Relaxed surfaces of TiAl3 (I4/mmm)

Miller indices refer to the conventional cell with roughly a = 3.8 Å, c = 8.6 Å. A slab's termination, or an adsorbate's site, needn't be the most stable one. Unless it was free, the lattice is the bulk crystal's, which may come from another functional.

A (112) slab with CO added as an adsorbate (Al24COTi8), relaxed in RPBE with the first 16 atoms held:
34
Lattice="5.1319 5.4784 0 -5.1319 5.4784 0 0 0 21.6491" pbc="T T F"
Al 0.136 2.739 5.966
Al 0.136 8.218 5.966
Al -2.552 4.156 6.089
Al 2.58 4.156 6.089
Al -2.552 6.801 6.089
Al 2.58 6.801 6.089
Ti -0.034 5.478 6.21
Ti 5.098 5.478 6.21
Ti -1.444 2.739 8.326
Ti -1.444 8.218 8.326
Al 1.096 1.368 8.404
Al 1.096 4.111 8.404
Al 1.096 6.846 8.404
Al 1.096 9.589 8.404
Al -1.507 5.478 8.474
Al 3.625 5.478 8.474
Al -0.355 1.361 10.747
Al 2.249 2.738 10.666
Al -0.353 4.116 10.747
Al -0.349 6.851 10.736
Al 2.258 8.216 10.675
Al -0.349 9.582 10.735
Ti -2.945 5.479 10.833
Ti 2.188 5.476 10.83
Ti 0.782 8.216 12.934
Ti 0.806 2.737 12.956
Al -1.833 4.058 13.053
Al 3.318 4.06 13.056
Al -1.814 6.891 13.055
Al 3.295 6.894 13.056
Al -4.534 5.489 13.196
Al 0.601 5.465 13.197
C 1.097 2.72 15.025
O 1.234 2.711 16.182

A (112) slab with CO added as an adsorbate (Al24COTi8), relaxed in RPBE with the first 16 atoms held:
34
Lattice="5.1319 5.4784 0 -5.1319 5.4784 0 0 0 21.6491" pbc="T T F"
Al 0.136 2.739 5.966
Al 0.136 8.218 5.966
Al -2.552 4.156 6.089
Al 2.58 4.156 6.089
Al -2.552 6.801 6.089
Al 2.58 6.801 6.089
Ti -0.034 5.478 6.21
Ti 5.098 5.478 6.21
Ti -1.444 2.739 8.326
Ti -1.444 8.218 8.326
Al 1.096 1.368 8.404
Al 1.096 4.111 8.404
Al 1.096 6.846 8.404
Al 1.096 9.589 8.404
Al -1.507 5.478 8.474
Al 3.625 5.478 8.474
Al 2.226 2.717 10.681
Al -0.347 6.83 10.704
Al 2.234 8.188 10.668
Al -0.358 9.565 10.721
Al -0.359 1.372 10.752
Al -0.386 4.116 10.771
Ti 2.2 5.446 10.795
Ti -2.935 5.462 10.857
Ti 0.742 8.16 12.924
Ti 0.775 2.794 13.007
Al -1.744 6.858 12.991
Al 3.311 4.034 13.051
Al -4.639 5.446 13.122
Al 3.244 6.893 13.096
Al -2.04 4.046 13.193
Al 0.747 5.476 13.193
C -0.257 3.763 14.359
O -1.202 4.27 15.047
